Relaxed surfaces of LiCuZrTe3 (Pnma)

Miller indices refer to the conventional cell with roughly a = 14.4 Å, b = 4.1 Å, c = 11.3 Å. A slab's termination, or an adsorbate's site, needn't be the most stable one. Unless it was free, the lattice is the bulk crystal's, which may come from another functional.

A (100) slab (4 Cu, 4 Li, 12 Te and 4 Zr atoms), relaxed in r2SCAN:
24
Lattice="4.0639 0 0 0 11.0506 0 0 0 28.6956" pbc="T T F"
Li 3.048 7.445 7.864
Te 3.048 2.694 8.543
Te 1.016 6.248 9.195
Te 3.048 9.811 9.229
Zr 1.016 3.42 10.404
Cu 3.048 1.112 10.577
Cu 1.016 9.956 10.852
Zr 3.048 7.586 10.998
Te 3.048 4.815 12.138
Te 1.016 1.229 12.201
Te 1.016 8.335 12.871
Li 1.016 3.652 13.824
Li 3.048 9.177 14.871
Te 3.048 2.81 15.824
Te 3.048 6.755 16.494
Te 1.016 10.34 16.557
Zr 1.016 2.061 17.698
Cu 3.048 4.431 17.844
Cu 1.016 6.637 18.119
Zr 3.048 8.945 18.292
Te 3.048 0.722 19.5
Te 1.016 4.286 19.467
Te 1.016 8.219 20.153
Li 1.016 1.919 20.831

A (001) slab (4 Cu, 4 Li, 12 Te and 4 Zr atoms), relaxed in r2SCAN:
24
Lattice="4.0639 0 0 0 14.5347 0 0 0 24.6358" pbc="T T F"
Te 1.016 8.705 7.397
Te 3.048 1.587 7.974
Cu 1.016 0.162 8.294
Li 3.048 10.545 8.573
Zr 3.048 7.307 8.917
Te 1.016 5.304 9.446
Te 1.016 12.466 9.499
Li 3.048 3.269 10.26
Zr 3.048 14.393 10.287
Te 3.048 8.862 11.182
Cu 1.016 7.197 11.262
Te 1.016 1.54 11.64
Te 3.048 12.995 12.996
Cu 3.048 7.338 13.373
Te 1.016 5.672 13.454
Zr 1.016 0.141 14.348
Li 1.016 11.266 14.375
Te 3.048 2.069 15.136
Te 3.048 9.231 15.189
Zr 1.016 7.228 15.718
Li 1.016 3.989 16.062
Cu 3.048 14.373 16.342
Te 1.016 12.948 16.662
Te 3.048 5.83 17.239

A (101) slab (8 Cu, 8 Li, 24 Te and 8 Zr atoms), relaxed in r2SCAN:
48
Lattice="4.0639 0 0 0 18.2585 0 0 0 32.4913" pbc="T T F"
Te 3.048 12.292 7.428
Te 3.048 4.161 8.303
Cu 1.016 11.266 8.476
Li 3.048 14.842 8.645
Cu 3.048 1.671 8.712
Te 1.016 0.328 9.315
Zr 1.016 3.172 10.051
Zr 3.048 12.063 10.32
Te 1.016 14.252 10.424
Te 1.016 10.043 10.707
Li 3.048 7.963 11.438
Te 1.016 5.871 11.484
Li 1.016 0.539 12.145
Te 3.048 2.63 12.202
Te 3.048 16.75 12.839
Te 3.048 12.619 13.296
Zr 1.016 14.804 13.412
Zr 3.048 5.31 13.583
Te 3.048 8.052 14.349
Te 1.016 4.264 15.345
Li 1.016 11.955 15.304
Cu 1.016 6.847 15.45
Cu 3.048 16.141 15.351
Te 1.016 14.754 16.224
Te 3.048 0.428 16.267
Cu 3.048 8.335 17.042
Te 3.048 10.918 17.146
Cu 1.016 17.3 17.14
Li 3.048 3.227 17.188
Te 1.016 7.13 18.142
Zr 1.016 9.872 18.908
Zr 3.048 0.378 19.079
Te 1.016 2.563 19.195
Te 1.016 16.69 19.653
Te 1.016 12.552 20.289
Li 3.048 14.643 20.346
Te 3.048 9.311 21.007
Li 1.016 7.219 21.054
Te 3.048 5.139 21.784
Te 3.048 0.93 22.068
Zr 1.016 3.119 22.172
Zr 3.048 12.01 22.44
Te 3.048 14.854 23.176
Li 1.016 0.34 23.847
Cu 1.016 13.511 23.779
Cu 3.048 3.916 24.016
Te 1.016 11.021 24.188
Te 1.016 2.89 25.063

A (201) slab (8 Cu, 8 Li, 24 Te and 8 Zr atoms), relaxed in r2SCAN with the first 29 atoms held:
48
Lattice="4.0639 0 0 0 26.4522 0 0 0 31.1328" pbc="T T F"
Te 3.048 5.056 11.887
Zr 3.048 2.243 12.071
Te 1.016 18.697 12.18
Li 1.016 23.703 12.413
Zr 3.048 16.641 12.842
Cu 1.016 4.254 13.308
Te 3.048 8.696 13.572
Te 3.048 21.94 13.583
Te 1.016 1.783 14.067
Te 1.016 14.992 14.055
Cu 3.048 6.225 14.331
Zr 1.016 20.29 14.796
Li 3.048 13.228 15.226
Te 3.048 18.235 15.458
Zr 1.016 8.236 15.567
Te 1.016 5.423 15.751
Te 1.016 11.269 15.994
Li 3.048 1.407 16.15
Cu 3.048 22.222 16.153
Te 3.048 24.929 16.258
Te 1.016 21.236 17.452
Li 1.016 18.306 17.561
Cu 1.016 23.942 17.558
Te 3.048 8.443 17.717
Te 3.048 14.289 17.959
Zr 3.048 11.476 18.143
Te 1.016 1.478 18.252
Li 1.016 6.484 18.485
Zr 3.048 25.874 18.914
Te 3.048 25.765 7.462
Cu 3.048 23.571 8.722
Li 3.048 3.831 9.409
Zr 1.016 25.434 9.445
Te 1.016 2.058 9.844
Te 1.016 22.536 9.763
Te 3.048 15.731 10.11
Li 3.048 18.559 10.308
Cu 1.016 15.19 11.497
Te 3.048 25.706 11.635
Cu 1.016 13.291 19.032
Te 3.048 4.769 19.677
Te 1.016 11.049 20.144
Te 1.016 24.244 20.103
Zr 1.016 3.07 20.799
Te 3.048 0.988 21.565
Cu 3.048 4.516 22.199
Li 1.016 1.322 23.373
Te 1.016 4.035 23.574

A (100) slab (8 Cu, 8 Li, 24 Te and 8 Zr atoms), relaxed in r2SCAN:
48
Lattice="8.1278 0 0 0 11.0506 0 0 0 30.3738" pbc="T T F"
Li 7.113 7.46 8.643
Te 3.04 2.776 9.431
Te 7.12 2.799 9.421
Li 1.016 0.723 9.508
Te 1.017 6.301 10.029
Te 5.08 6.291 10.024
Te 3.053 9.848 10
Te 7.085 9.86 10.075
Zr 5.076 3.528 11.32
Zr 1.019 3.557 11.34
Cu 3.068 1.106 11.426
Cu 7.099 1.199 11.449
Zr 3.051 7.596 11.696
Cu 1.045 9.995 11.676
Cu 5.025 10.065 11.682
Zr 7.108 7.561 11.814
Te 3.055 4.879 13.042
Te 1.019 1.276 13.051
Te 5.08 1.301 13.07
Te 7.103 4.856 13.083
Te 5.058 8.382 13.644
Te 1.037 8.35 13.654
Li 1.027 3.656 14.752
Li 5.066 3.673 14.779
Li 3.037 9.181 15.622
Li 7.126 9.198 15.595
Te 3.027 2.825 16.72
Te 7.134 2.856 16.73
Te 3.045 6.801 17.323
Te 7.111 6.826 17.304
Te 1.009 10.404 17.332
Te 5.089 10.381 17.291
Zr 5.084 2.036 18.56
Zr 1.013 2.071 18.678
Cu 3.019 4.47 18.698
Cu 7.167 4.54 18.692
Cu 0.996 6.631 18.948
Cu 5.093 6.724 18.925
Zr 3.045 9.082 19.034
Zr 7.115 9.053 19.054
Te 3.047 0.776 20.345
Te 7.112 0.766 20.349
Te 5.107 4.334 20.299
Te 1.011 4.323 20.374
Li 3.048 6.248 20.866
Te 1.023 8.301 20.943
Te 5.071 8.324 20.952
Li 5.079 1.935 21.731
